Relaxed crystal structures

V6Mo5Fe (Immm), relaxed in r2SCAN:
{"group": "Immm", "cell": {"a": 4.288, "b": 6.067, "c": 12.891}, "sites": [["V", "4g", 0, 0.2512, 0], ["V", "8l", 0, 0.25, 0.3341], ["Mo", "2b", 0, 0.5, 0.5], ["Mo", "4i", 0, 0, 0.1672], ["Mo", "4j", 0.5, 0, 0.337], ["Fe", "2c", 0.5, 0.5, 0]]}

TaNb2VTe8 (R3m), relaxed in r2SCAN:
{"group": "R3m", "cell": {"a": 3.706, "c": 86.729}, "sites": [["Ta", "3a", 0, 0, 0], ["Nb", "3a", 0, 0, 0.2489], ["Nb", "3a", 0, 0, 0.7511], ["V", "3a", 0, 0, 0.5003], ["Te", "3a", 0, 0, 0.0634], ["Te", "3a", 0, 0, 0.1055], ["Te", "3a", 0, 0, 0.3124], ["Te", "3a", 0, 0, 0.3543], ["Te", "3a", 0, 0, 0.5612], ["Te", "3a", 0, 0, 0.6034], ["Te", "3a", 0, 0, 0.814], ["Te", "3a", 0, 0, 0.8533]]}

TaNb2VTe8 (P-1), relaxed in r2SCAN:
{"group": "P-1", "cell": {"a": 10.015, "b": 14.889, "c": 9.557, "alpha": 90.06, "beta": 132.77, "gamma": 79.32}, "sites": [["Ta", "1a", 0, 0, 0], ["V", "1c", 0, 0.5, 0], ["Nb", "2i", -0.006, 0.2398, 0.0025], ["Nb", "2i", 0.2825, 0.0849, 0.9954], ["Ta", "2i", 0.297, 0.3349, 0.9979], ["Nb", "2i", 0.2885, 0.5965, 0.9933], ["V", "2i", 0.2988, 0.8397, 0.988], ["Te", "2i", 0.2854, 0.0867, 0.2803], ["Te", "2i", 0.2809, 0.3399, 0.2635], ["Te", "2i", 0.2805, 0.5916, 0.2655], ["Te", "2i", 0.2917, 0.8412, 0.2647], ["Te", "2i", 0.5909, 0.1741, 0.2181], ["Te", "2i", 0.5886, 0.4282, 0.2115], ["Te", "2i", 0.5928, 0.6806, 0.2158], ["Te", "2i", 0.5891, 0.9265, 0.2089], ["Te", "2i", 0.9722, 0.0056, 0.2776], ["Te", "2i", 0.9695, 0.249, 0.2793], ["Te", "2i", 0.9667, 0.5042, 0.2677], ["Te", "2i", 0.9719, 0.7547, 0.2725]]}

TaNb2VTe8 (P-3m1), relaxed in r2SCAN:
{"group": "P-3m1", "cell": {"a": 3.722, "c": 28.373}, "sites": [["Ta", "1a", 0, 0, 0], ["V", "1b", 0, 0, 0.5], ["Nb", "2c", 0, 0, 0.2537], ["Te", "2d", "1/3", "2/3", 0.0631], ["Te", "2d", "1/3", "2/3", 0.3174], ["Te", "2d", "1/3", "2/3", 0.5591], ["Te", "2d", "1/3", "2/3", 0.8101]]}
